Relaxed surfaces of K2Au3Pb (Pmma)

Miller indices refer to the conventional cell with roughly a = 5.7 Å, b = 6.9 Å, c = 9.1 Å. A slab's termination, or an adsorbate's site, needn't be the most stable one. Unless it was free, the lattice is the bulk crystal's, which may come from another functional.

A (001) slab with O added as an adsorbate (6 Au, 4 K, 1 O and 2 Pb atoms), relaxed in RPBE with the first 7 atoms held:
13
Lattice="5.9601 0 0 0 6.9961 0 0 0 23.2978" pbc="T T F"
Pb 1.49 3.498 6.536
K 4.47 0 7.015
Au 1.49 1.487 8.456
Au 1.49 5.51 8.456
K 4.47 3.498 9.255
Au 0 0 10.399
Au 2.98 0 10.399
K 1.39 3.727 11.858
Au 4.551 1.541 12.274
Au 4.401 5.643 12.465
K 1.502 0.539 14.055
O 2.099 3.042 14.25
Pb 4.143 3.476 14.36

A (001) slab with O added as an adsorbate (6 Au, 4 K, 1 O and 2 Pb atoms), relaxed in RPBE with the first 7 atoms held:
13
Lattice="5.9601 0 0 0 6.9961 0 0 0 23.2978" pbc="T T F"
Pb 1.49 3.498 6.536
K 4.47 0 7.015
Au 1.49 1.487 8.456
Au 1.49 5.51 8.456
K 4.47 3.498 9.255
Au 0 0 10.399
Au 2.98 0 10.399
K 1.595 3.498 11.793
Au 4.456 1.45 12.369
Au 4.456 5.546 12.369
K 1.447 0 13.995
O 0.955 3.498 14.262
Pb 4.831 3.498 14.361

A (001) slab (6 Au, 4 K and 2 Pb atoms), relaxed in RPBE with the first 7 atoms held:
12
Lattice="5.9601 0 0 0 6.9961 0 0 0 23.2978" pbc="T T F"
Pb 1.49 3.498 6.536
K 4.47 0 7.015
Au 1.49 1.487 8.456
Au 1.49 5.51 8.456
K 4.47 3.498 9.255
Au 0 0 10.399
Au 2.98 0 10.399
K 1.488 3.489 11.544
Au 4.47 1.479 12.35
Au 4.47 5.508 12.348
K 1.49 6.99 13.796
Pb 4.467 3.495 14.26
